Relaxed surfaces of Mg3Te2Se (Cc)

Miller indices refer to the conventional cell with roughly a = 7.7 Å, b = 13.3 Å, c = 7.7 Å, beta = 109.4°. A slab's termination, or an adsorbate's site, needn't be the most stable one. Unless it was free, the lattice is the bulk crystal's, which may come from another functional.

A (101) slab (30 Mg, 10 Se and 20 Te atoms), relaxed in r2SCAN+rVV10 with the first 12 atoms held:
60
Lattice="12.4632 0 0 0 13.3002 0 0 0 23.4526" pbc="T T F"
Mg 12.454 7.625 11.606
Mg 6.223 12.326 11.606
Te 1.58 1.12 11.716
Se 7.807 1.063 11.73
Mg 6.331 3.179 11.733
Mg 0.099 3.471 11.733
Te 7.811 5.531 11.716
Se 1.575 5.587 11.73
Te 1.564 9.92 11.726
Te 7.795 10.03 11.726
Mg 6.176 7.768 11.846
Mg 12.408 12.182 11.846
Te 7.938 9.928 7.032
Te 1.706 10.023 7.032
Te 7.91 1.111 7.093
Te 1.678 5.539 7.093
Se 1.734 1.067 7.244
Se 7.965 5.583 7.244
Mg 0.509 3.181 7.732
Mg 6.741 3.469 7.732
Mg 6.667 7.646 7.731
Mg 0.435 12.304 7.731
Mg 0.336 7.797 7.791
Mg 6.568 12.154 7.791
Mg 3.147 0.986 9.356
Mg 9.378 5.664 9.356
Mg 9.38 9.83 9.399
Mg 3.149 10.12 9.399
Mg 9.214 1.114 9.534
Te 4.666 3.307 9.508
Te 10.898 3.343 9.508
Mg 2.982 5.536 9.534
Se 10.926 7.739 9.513
Te 4.63 7.774 9.546
Se 4.694 12.211 9.513
Te 10.862 12.176 9.546
Mg 9.312 0.993 13.895
Te 4.653 3.345 13.943
Te 10.885 3.305 13.943
Mg 3.08 5.657 13.895
Se 4.645 7.738 13.93
Te 10.9 7.773 13.907
Te 4.669 12.178 13.907
Se 10.876 12.212 13.93
Mg 3.024 1.099 14.123
Mg 9.256 5.551 14.123
Mg 3.143 9.854 14.063
Mg 9.374 10.097 14.063
Mg 6.559 7.667 15.612
Mg 0.327 12.283 15.612
Mg 0.481 3.234 15.737
Mg 6.713 3.417 15.737
Mg 0.414 7.77 15.787
Mg 6.646 12.18 15.787
Se 1.586 1.056 16.206
Se 7.817 5.594 16.206
Te 8.034 1.128 16.362
Te 1.803 5.522 16.362
Te 7.923 9.885 16.42
Te 1.692 10.065 16.42

A (010) slab (18 Mg, 6 Se and 12 Te atoms), relaxed in r2SCAN+rVV10 with the first 12 atoms held:
36
Lattice="7.6478 0 0 -2.4928 7.2456 0 0 0 32.2111" pbc="T T F"
Mg 0.088 0.203 13.812
Te 2.674 6.392 13.81
Se 0.101 2.783 13.867
Mg 2.564 3.604 13.955
Mg 6.388 3.604 15.904
Mg 3.912 0.203 16.048
Se 3.925 2.783 15.993
Te -1.15 6.392 16.049
Mg 2.725 3.644 18.108
Te 0.089 2.787 18.2
Te 2.667 6.41 18.31
Mg 0.148 0.021 18.401
Te 3.777 2.861 6.922
Se -1.236 6.464 7.147
Mg 6.126 4.032 7.622
Mg 3.456 0.271 7.744
Mg 5.113 7.238 9.185
Mg 2.671 3.821 9.268
Se 2.642 6.422 9.335
Te 0.097 2.767 9.423
Mg 3.959 0.025 11.485
Te -1.185 6.426 11.531
Te 3.883 2.808 11.614
Mg -1.118 3.656 11.766
Mg -1.184 3.841 20.426
Te 3.881 2.796 20.509
Se -1.171 6.424 20.551
Mg 1.308 7.234 20.577
Te 0.099 2.767 22.635
Se 2.653 6.425 22.647
Mg 5.153 7.215 22.673
Mg 2.663 3.829 22.835
Mg 3.617 0.304 24.35
Mg 6.149 3.903 24.524
Te -1.289 6.532 25.071
Te 3.752 2.877 25.199

A (101) slab (48 Mg, 16 Se and 32 Te atoms), relaxed in r2SCAN+rVV10 with the first 28 atoms held:
96
Lattice="12.4632 0 0 0 13.3002 0 0 0 30.1218" pbc="T T F"
Mg 6.176 7.768 11.846
Mg 12.408 12.182 11.846
Mg 9.334 0.974 13.829
Mg 3.102 5.676 13.829
Te 10.906 3.27 13.949
Te 4.675 3.38 13.949
Te 10.923 7.77 13.939
Te 4.691 12.181 13.939
Se 4.687 7.713 13.953
Mg 3.21 9.829 13.956
Mg 9.442 10.121 13.956
Se 10.918 12.237 13.953
Mg 3.056 1.118 14.07
Mg 9.287 5.532 14.07
Mg 6.214 7.625 16.052
Mg 12.445 12.326 16.052
Se 1.566 1.063 16.176
Te 7.802 1.12 16.162
Mg 0.09 3.179 16.179
Mg 6.322 3.471 16.179
Te 1.571 5.531 16.162
Se 7.798 5.587 16.176
Te 7.786 9.92 16.172
Te 1.555 10.03 16.172
Mg 12.399 7.768 16.293
Mg 6.167 12.182 16.293
Mg 3.093 0.974 18.275
Mg 9.325 5.676 18.275
Te 7.949 9.924 6.998
Te 1.718 10.026 6.998
Te 7.926 1.116 7.082
Te 1.694 5.534 7.082
Se 1.761 1.064 7.242
Se 7.993 5.586 7.242
Mg 0.532 3.175 7.737
Mg 6.763 3.475 7.737
Mg 6.689 7.645 7.732
Mg 0.458 12.305 7.732
Mg 0.367 7.797 7.797
Mg 6.599 12.153 7.797
Mg 3.191 0.982 9.34
Mg 9.423 5.668 9.34
Mg 9.412 9.824 9.348
Mg 3.18 10.126 9.348
Mg 9.227 1.12 9.52
Te 4.693 3.312 9.518
Te 10.924 3.338 9.518
Mg 2.996 5.53 9.52
Se 10.963 7.744 9.526
Te 4.643 7.77 9.539
Se 4.731 12.206 9.526
Te 10.875 12.18 9.539
Mg 0.012 7.648 11.643
Mg 6.244 12.302 11.643
Te 1.617 1.108 11.694
Se 7.814 1.063 11.71
Te 7.849 5.543 11.694
Se 1.582 5.587 11.71
Te 1.602 9.94 11.672
Te 7.833 10.01 11.672
Mg 6.35 3.196 11.754
Mg 0.118 3.454 11.754
Te 4.699 3.264 18.448
Te 10.931 3.386 18.448
Se 10.934 7.71 18.429
Te 4.697 7.756 18.397
Mg 9.454 9.829 18.38
Mg 3.223 10.121 18.38
Se 4.703 12.24 18.429
Te 10.928 12.194 18.397
Mg 9.282 1.139 18.483
Mg 3.05 5.511 18.483
Te 1.558 1.123 20.589
Se 7.771 1.092 20.587
Te 7.79 5.527 20.589
Se 1.539 5.558 20.587
Mg 12.441 7.641 20.587
Te 1.55 9.954 20.6
Te 7.782 9.996 20.6
Mg 6.21 12.309 20.587
Mg 6.268 3.202 20.782
Mg 0.036 3.448 20.782
Mg 6.152 7.753 20.798
Mg 12.384 12.197 20.798
Mg 9.689 1.02 22.268
Mg 3.457 5.631 22.268
Mg 3.605 9.889 22.401
Mg 9.836 10.062 22.401
Mg 3.537 1.117 22.468
Mg 9.769 5.533 22.468
Se 4.705 7.708 22.873
Se 10.937 12.242 22.873
Te 11.16 7.779 23.048
Te 4.929 12.171 23.048
Te 11.034 3.235 23.125
Te 4.803 3.415 23.125

A (33-1) slab (48 Mg, 16 Se and 32 Te atoms), relaxed in r2SCAN+rVV10 with the first 30 atoms held:
96
Lattice="7.6748 0 0 -0.0989 21.696 0 0 0 30.0555" pbc="T T F"
Mg 7.415 14.375 11.83
Mg 2.279 18.157 11.81
Mg 3.609 3.54 13.809
Mg 0.951 21.62 13.799
Te 0.967 2.698 13.918
Te 3.528 6.314 13.929
Te 6.118 9.931 13.935
Se 0.973 13.538 13.937
Mg 3.346 14.557 13.89
Se 3.435 17.153 13.891
Mg 5.87 18.007 13.897
Te 5.973 20.779 13.88
Mg 6.173 7.16 14.043
Mg 1.037 10.942 14.023
Mg 7.384 14.405 16.012
Mg 2.268 18.021 16.022
Te 4.876 2.717 16.148
Se 7.405 6.323 16.15
Mg 2.104 7.343 16.103
Se 2.193 9.939 16.104
Mg 4.628 10.793 16.11
Te 4.731 13.564 16.093
Te 7.301 17.179 16.131
Te 2.187 20.796 16.142
Mg 7.469 3.728 16.236
Mg 4.832 21.642 16.256
Mg 6.142 7.191 18.225
Mg 1.026 10.807 18.235
Mg 0.862 0.128 18.316
Te 3.489 6.35 18.306
Te 4.612 2.879 7.047
Te 7.247 6.476 7.035
Te 2.229 9.955 7.038
Te 1.951 20.813 7.016
Se 4.738 13.553 7.238
Se 7.154 17.156 7.195
Mg 4.437 0.243 7.643
Mg 7.047 3.86 7.688
Mg 1.69 18.2 7.684
Mg 2.014 7.365 7.808
Mg 4.545 11.13 7.836
Mg 6.869 14.74 7.767
Mg 5.959 7.313 9.345
Mg 0.852 10.705 9.32
Mg 3.544 14.365 9.315
Mg 6.068 18.02 9.316
Te 1.008 2.68 9.539
Mg 3.606 3.707 9.496
Se 3.557 6.315 9.535
Se 6.055 9.912 9.484
Te 0.92 13.478 9.474
Te 3.449 17.136 9.49
Te 5.971 20.797 9.521
Mg 0.97 21.586 9.488
Se 4.741 2.702 11.638
Te 7.292 6.321 11.629
Mg 2.284 7.159 11.623
Mg 4.862 10.761 11.618
Mg 4.653 0.1 11.716
Mg 7.187 3.542 11.719
Te 2.203 9.939 11.668
Te 4.763 13.546 11.703
Te 7.339 17.163 11.69
Se 2.174 20.767 11.674
Mg 3.383 3.566 18.311
Se 0.937 2.732 18.358
Te 6.044 9.97 18.357
Te 0.915 13.59 18.394
Mg 3.569 14.451 18.431
Te 3.505 17.229 18.408
Mg 6.127 18.21 18.426
Se 6.05 20.813 18.401
Te 4.851 2.701 20.521
Te 7.404 6.349 20.549
Se 7.284 17.177 20.508
Te 2.164 20.799 20.504
Mg 7.498 3.571 20.572
Te 2.269 9.995 20.582
Se 4.779 13.586 20.552
Mg 4.837 21.61 20.58
Mg 2.352 7.226 20.72
Mg 4.855 10.992 20.706
Mg 7.189 14.571 20.653
Mg 2.065 18.015 20.7
Mg 5.664 7.626 22.246
Mg 3.151 14.605 22.222
Mg 5.752 18.224 22.242
Mg 0.451 11.1 22.305
Mg 0.73 0.289 22.424
Mg 3.313 4.028 22.36
Se 3.529 6.471 22.829
Se 5.927 10.051 22.804
Te 0.925 2.918 23.032
Te 0.709 13.702 23
Te 3.364 17.187 23.002
Te 5.927 20.821 22.999
